Relaxed structures: Bi10Te3

One point defect at a time was put into Bi10Te3: Bi-on-Te antisite (6-fold site); Bi vacancy (site 2 of 5). The perfect cell has 52 atoms. Its lattice was held, and the atoms relaxed.

Bi10Te3 (R-3m), relaxed in rVV10:
{"group": "R-3m", "cell": {"a": 4.583, "c": 78.97}, "sites": [["Bi", "6c", 0, 0, 0.0781], ["Bi", "6c", 0, 0, 0.1512], ["Bi", "6c", 0, 0, 0.2342], ["Bi", "6c", 0, 0, 0.308], ["Bi", "6c", 0, 0, 0.4636], ["Te", "3a", 0, 0, 0], ["Te", "6c", 0, 0, 0.3802]]}

A neutral Bi-on-Te antisite (6-fold site) in Bi10Te3 (R-3m), 52-atom cell, relaxed in r2SCAN+D3(BJ):
52
Lattice="8.9647 0 0 4.4824 -7.7637 0 0 -5.1758 -26.2799" pbc="T T T"
Bi 6.705 -11.661 -24.331
Bi 11.233 -11.662 -24.333
Bi 4.486 -7.767 -24.299
Bi 8.968 -7.741 -24.331
Te 4.485 -10.352 -22.628
Te 8.968 -10.354 -22.588
Te 2.247 -6.474 -22.627
Te 6.725 -6.473 -22.628
Bi 6.738 -9.067 -20.13
Bi 11.197 -9.067 -20.13
Bi 4.485 -5.165 -20.13
Bi 8.968 -5.178 -20.105
Bi 4.486 -7.766 -18.51
Bi 8.967 -7.771 -18.488
Bi 2.248 -3.882 -18.488
Bi 6.722 -3.882 -18.488
Bi 8.967 -10.354 -15.995
Bi 4.485 -10.346 -16.012
Bi 2.251 -6.476 -16.011
Bi 6.72 -6.476 -16.012
Bi 6.722 -9.058 -14.378
Bi 11.213 -9.058 -14.378
Bi 4.485 -5.183 -14.378
Bi 8.968 -5.178 -14.397
Bi 4.485 -7.766 -11.904
Bi 8.967 -7.761 -11.923
Bi 2.24 -3.886 -11.923
Bi 6.73 -3.886 -11.923
Bi 6.733 -6.468 -10.29
Bi 11.202 -6.468 -10.289
Bi 4.485 -2.59 -10.306
Bi 8.967 -2.598 -10.29
Bi 6.731 -9.063 -7.813
Bi 11.205 -9.063 -7.813
Bi 4.486 -5.174 -7.813
Bi 8.968 -5.179 -7.791
Bi 4.486 -7.766 -6.196
Bi 8.968 -7.78 -6.171
Bi 2.256 -3.878 -6.171
Bi 6.715 -3.878 -6.171
Te 6.728 -6.471 -3.673
Te 11.208 -6.471 -3.672
Te 4.487 -2.591 -3.712
Te 8.968 -2.592 -3.673
Bi 4.486 -5.204 -1.969
Bi 8.969 -5.179 -2.002
Bi 2.224 -1.285 -1.97
Bi 6.749 -1.284 -1.969
Te 2.244 -3.884 -0.011
Te 6.727 -3.884 -0.01
Bi 0.005 -0.003 -0.01
Te 4.485 -0.002 -0.011

A neutral Bi-on-Te antisite (6-fold site) in Bi10Te3 (R-3m), 52-atom cell, relaxed in rVV10:
52
Lattice="9.1668 0 0 4.5834 -7.9387 0 0 -5.2925 -26.3233" pbc="T T T"
Bi 6.858 -11.923 -24.346
Bi 11.483 -11.923 -24.346
Bi 4.587 -7.941 -24.319
Bi 9.17 -7.918 -24.346
Te 4.587 -10.584 -22.618
Te 9.17 -10.588 -22.577
Te 2.298 -6.62 -22.618
Te 6.875 -6.62 -22.618
Bi 6.892 -9.272 -20.179
Bi 11.449 -9.272 -20.179
Bi 4.587 -5.28 -20.179
Bi 9.17 -5.295 -20.156
Bi 4.587 -7.941 -18.529
Bi 9.17 -7.945 -18.504
Bi 2.298 -3.97 -18.504
Bi 6.876 -3.97 -18.504
Bi 4.587 -10.578 -16.057
Bi 2.303 -6.623 -16.057
Bi 6.871 -6.623 -16.057
Bi 9.17 -10.588 -16.038
Bi 6.874 -9.262 -14.387
Bi 11.467 -9.262 -14.387
Bi 4.587 -5.3 -14.387
Bi 9.17 -5.295 -14.409
Bi 9.17 -7.936 -11.958
Bi 2.291 -3.975 -11.958
Bi 6.883 -3.974 -11.957
Bi 4.587 -7.941 -11.936
Bi 6.887 -6.614 -10.287
Bi 11.454 -6.614 -10.287
Bi 9.17 -2.658 -10.287
Bi 4.587 -2.649 -10.306
Bi 6.881 -9.266 -7.84
Bi 11.458 -9.266 -7.841
Bi 4.586 -5.291 -7.841
Bi 9.17 -5.295 -7.816
Bi 9.17 -7.956 -6.165
Bi 4.586 -7.941 -6.188
Bi 2.308 -3.964 -6.165
Bi 6.865 -3.964 -6.165
Te 4.586 -2.648 -3.767
Te 6.881 -6.616 -3.727
Te 11.459 -6.616 -3.727
Te 9.17 -2.652 -3.727
Bi 4.587 -5.32 -1.998
Bi 9.17 -5.295 -2.025
Bi 2.274 -1.314 -1.998
Bi 6.9 -1.314 -1.998
Te 2.295 -3.972 -0.01
Te 6.878 -3.972 -0.011
Bi 0.004 -0.003 -0.01
Te 4.586 -0.002 -0.01

A neutral Bi vacancy (site 2 of 5) in Bi10Te3 (R-3m), 52-atom cell, relaxed in r2SCAN+D3(BJ):
{"group": "R3m", "cell": {"a": 8.965, "c": 78.84}, "sites": [["Bi", "3a", 0, 0, 0.0786], ["Bi", "3a", 0, 0, 0.2338], ["Bi", "3a", 0, 0, 0.3082], ["Bi", "3a", 0, 0, 0.4639], ["Bi", "3a", 0, 0, 0.5342], ["Bi", "3a", 0, 0, 0.6919], ["Bi", "3a", 0, 0, 0.7713], ["Bi", "3a", 0, 0, 0.8482], ["Bi", "3a", 0, 0, 0.921], ["Bi", "9b", 0, 0.5, 0.2336], ["Bi", "9b", 0.0007, 0.5004, 0.7661], ["Bi", "9b", 0.0029, 0.5015, 0.8472], ["Bi", "9b", 0.167, 0.3341, 0.6417], ["Bi", "9b", 0.167, 0.3341, 0.2544], ["Bi", "9b", 0.1677, 0.3353, 0.0256], ["Bi", "9b", 0.1681, 0.3362, 0.8684], ["Bi", "9b", 0.1701, 0.3403, 0.4832], ["Bi", "9b", 0.1741, 0.3482, 0.4135], ["Bi", "9b", 0.1834, 0.3668, 0.7981], ["Te", "3a", 0, 0, 0.0003], ["Te", "3a", 0, 0, 0.3807], ["Te", "3a", 0, 0, 0.6204], ["Te", "9b", 0.0007, 0.5004, 0.6203], ["Te", "9b", 0.0013, 0.5006, 0.0001], ["Te", "9b", 0.0016, 0.5008, 0.3801]]}

A neutral Bi vacancy (site 2 of 5) in Bi10Te3 (R-3m), 52-atom cell, relaxed in rVV10:
{"group": "R3m", "cell": {"a": 9.167, "c": 78.97}, "sites": [["Bi", "3a", 0, 0, 0.0781], ["Bi", "3a", 0, 0, 0.2336], ["Bi", "3a", 0, 0, 0.3079], ["Bi", "3a", 0, 0, 0.4636], ["Bi", "3a", 0, 0, 0.5347], ["Bi", "3a", 0, 0, 0.6921], ["Bi", "3a", 0, 0, 0.7708], ["Bi", "3a", 0, 0, 0.8481], ["Bi", "3a", 0, 0, 0.9213], ["Bi", "9b", 0.0015, 0.5008, 0.847], ["Bi", "9b", 0.0019, 0.501, 0.7661], ["Bi", "9b", 0.1667, 0.3335, 0.5668], ["Bi", "9b", 0.1671, 0.3341, 0.6413], ["Bi", "9b", 0.1671, 0.3342, 0.2546], ["Bi", "9b", 0.1677, 0.3353, 0.0259], ["Bi", "9b", 0.1682, 0.3365, 0.8686], ["Bi", "9b", 0.1697, 0.3394, 0.4834], ["Bi", "9b", 0.1732, 0.3463, 0.413], ["Bi", "9b", 0.1873, 0.3745, 0.7984], ["Te", "3a", 0, 0, 0.0003], ["Te", "3a", 0, 0, 0.3813], ["Te", "3a", 0, 0, 0.6197], ["Te", "9b", 0.0008, 0.5004, 0.6196], ["Te", "9b", 0.0015, 0.5007, 0.0002], ["Te", "9b", 0.0023, 0.5011, 0.3807]]}
